Relaxed crystal structures

CuTe (Cmcm), relaxed in r2SCAN:
{"group": "Cmcm", "cell": {"a": 4.204, "b": 7.536, "c": 18.586}, "sites": [["Cu", "4c", 0, 0.5752, 0.25], ["Cu", "8f", 0, 0.3537, 0.1145], ["Te", "4c", 0, 0.2502, 0.25], ["Te", "8f", 0, 0.0214, 0.0746]]}

Cu3Te2 (P-421m), relaxed in r2SCAN:
{"group": "P-42_1m", "cell": {"a": 6.535, "c": 4.779}, "sites": [["Cu", "2a", 0, 0, 0], ["Cu", "4e", 0.1431, 0.6431, 0.7798], ["Te", "4e", 0.2606, 0.7606, 0.2783]]}

Cu10ZnNiTe8 (P-4), relaxed in r2SCAN:
{"group": "P-4", "cell": {"a": 6.606, "c": 9.42}, "sites": [["Ni", "1a", 0, 0, 0], ["Cu", "1b", 0, 0, 0.5], ["Zn", "1c", 0.5, 0.5, 0], ["Cu", "1d", 0.5, 0.5, 0.5], ["Cu", "4h", 0.1398, 0.64, 0.3907], ["Cu", "4h", 0.143, 0.6384, 0.8886], ["Te", "4h", 0.2519, 0.7702, 0.1386], ["Te", "4h", 0.2629, 0.7607, 0.6392]]}

Tl5Cu9Te10 (I-4), relaxed in r2SCAN:
{"group": "I-4", "cell": {"a": 8.886, "c": 15.604}, "sites": [["Tl", "2a", 0, 0, 0], ["Tl", "8g", 0.3886, 0.2001, -0.0033], ["Cu", "2c", 0, 0.5, 0.25], ["Cu", "8g", 0.2012, 0.0988, 0.2503], ["Cu", "8g", 0.8965, 0.1973, 0.2486], ["Te", "4e", 0, 0, 0.3576], ["Te", "8g", 0.4029, 0.1936, 0.357], ["Te", "8g", 0.3995, 0.2005, 0.6431]]}

K3Ba5Cu10Te16 (P4mm), relaxed in r2SCAN:
{"group": "P4mm", "cell": {"a": 4.435, "c": 49.354}, "sites": [["Ba", "1a", 0, 0, 0], ["Te", "1b", 0.5, 0.5, 0.0357], ["Cu", "2c", 0.5, 0, 0.0672], ["Te", "1a", 0, 0, 0.0962], ["K", "1b", 0.5, 0.5, 0.1292], ["Te", "2c", 0.5, 0, 0.1892], ["Ba", "1a", 0, 0, 0.2453], ["Te", "1b", 0.5, 0.5, 0.276], ["Cu", "2c", 0.5, 0, 0.3074], ["Te", "1a", 0, 0, 0.3369], ["Ba", "1b", 0.5, 0.5, 0.3795], ["Te", "1a", 0, 0, 0.4152], ["Cu", "2c", 0.5, 0, 0.4467], ["Te", "1b", 0.5, 0.5, 0.4756], ["K", "1a", 0, 0, 0.509], ["Te", "2c", 0.5, 0, 0.5689], ["Ba", "1b", 0.5, 0.5, 0.626], ["Te", "1a", 0, 0, 0.6558], ["Cu", "2c", 0.5, 0, 0.6877], ["Te", "1b", 0.5, 0.5, 0.7165], ["K", "1a", 0, 0, 0.7498], ["Te", "2c", 0.5, 0, 0.8097], ["Ba", "1b", 0.5, 0.5, 0.8659], ["Te", "1a", 0, 0, 0.8966], ["Cu", "2c", 0.5, 0, 0.9279], ["Te", "1b", 0.5, 0.5, 0.9575]]}

K5Ba5Cu12Te20 (P4mm), relaxed in r2SCAN:
{"group": "P4mm", "cell": {"a": 4.473, "c": 60.415}, "sites": [["K", "1a", 0, 0, 0], ["Te", "1b", 0.5, 0.5, 0.0328], ["Cu", "2c", 0.5, 0, 0.0553], ["Te", "1a", 0, 0, 0.0811], ["Ba", "1b", 0.5, 0.5, 0.1049], ["Te", "2c", 0.5, 0, 0.1512], ["K", "1a", 0, 0, 0.1998], ["Te", "1b", 0.5, 0.5, 0.227], ["Cu", "2c", 0.5, 0, 0.25], ["Te", "1a", 0, 0, 0.2762], ["Ba", "1b", 0.5, 0.5, 0.299], ["Te", "2c", 0.5, 0, 0.346], ["Ba", "1a", 0, 0, 0.3929], ["Te", "1b", 0.5, 0.5, 0.4156], ["Cu", "2c", 0.5, 0, 0.4418], ["Te", "1a", 0, 0, 0.4642], ["K", "1b", 0.5, 0.5, 0.4973], ["Te", "1a", 0, 0, 0.5302], ["Cu", "2c", 0.5, 0, 0.5528], ["Te", "1b", 0.5, 0.5, 0.5785], ["Ba", "1a", 0, 0, 0.6024], ["Te", "2c", 0.5, 0, 0.6487], ["K", "1b", 0.5, 0.5, 0.6975], ["Te", "1a", 0, 0, 0.7245], ["Cu", "2c", 0.5, 0, 0.7487], ["Te", "1b", 0.5, 0.5, 0.7729], ["K", "1a", 0, 0, 0.7999], ["Te", "2c", 0.5, 0, 0.8488], ["Ba", "1b", 0.5, 0.5, 0.8951], ["Te", "1a", 0, 0, 0.9189], ["Cu", "2c", 0.5, 0, 0.9447], ["Te", "1b", 0.5, 0.5, 0.9672]]}

K3Tl5Cu12Te16 (P4/mmm), relaxed in PBEsol:
{"group": "P4/mmm", "cell": {"a": 4.172, "c": 53.619}, "sites": [["Tl", "1a", 0, 0, 0], ["Te", "2h", 0.5, 0.5, 0.0372], ["Cu", "4i", 0, 0.5, 0.0665], ["Te", "2g", 0, 0, 0.0955], ["K", "2h", 0.5, 0.5, 0.1343], ["Te", "2g", 0, 0, 0.1732], ["Cu", "4i", 0, 0.5, 0.2021], ["Te", "2h", 0.5, 0.5, 0.2316], ["Tl", "2g", 0, 0, 0.2634], ["Te", "4i", 0, 0.5, 0.317], ["Tl", "2h", 0.5, 0.5, 0.3707], ["Te", "2g", 0, 0, 0.4022], ["Cu", "4i", 0, 0.5, 0.4318], ["Te", "2h", 0.5, 0.5, 0.4607], ["K", "1b", 0, 0, 0.5]]}

Rb10Cu7Hg5Te20 (P-4m2), relaxed in r2SCAN:
{"group": "P-4m2", "cell": {"a": 4.471, "c": 68.547}, "sites": [["Cu", "1a", 0, 0, 0], ["Cu", "1b", 0.5, 0.5, 0], ["Te", "2g", 0, 0.5, 0.0212], ["Rb", "2g", 0, 0.5, 0.9508], ["Te", "2e", 0, 0, 0.0941], ["Te", "2f", 0.5, 0.5, 0.0942], ["Rb", "2g", 0, 0.5, 0.1375], ["Te", "2g", 0, 0.5, 0.8332], ["Cu", "2e", 0, 0, 0.1915], ["Hg", "2f", 0.5, 0.5, 0.192], ["Te", "2g", 0, 0.5, 0.2173], ["Rb", "2g", 0, 0.5, 0.7518], ["Te", "2g", 0, 0.5, 0.2796], ["Hg", "2e", 0, 0, 0.3048], ["Cu", "2f", 0.5, 0.5, 0.3052], ["Te", "2g", 0, 0.5, 0.6699], ["Rb", "2g", 0, 0.5, 0.359], ["Te", "2e", 0, 0, 0.4024], ["Te", "2f", 0.5, 0.5, 0.4025], ["Rb", "2g", 0, 0.5, 0.5542], ["Te", "2g", 0, 0.5, 0.4748], ["Cu", "1d", 0, 0, 0.5], ["Hg", "1c", 0.5, 0.5, 0.5]]}
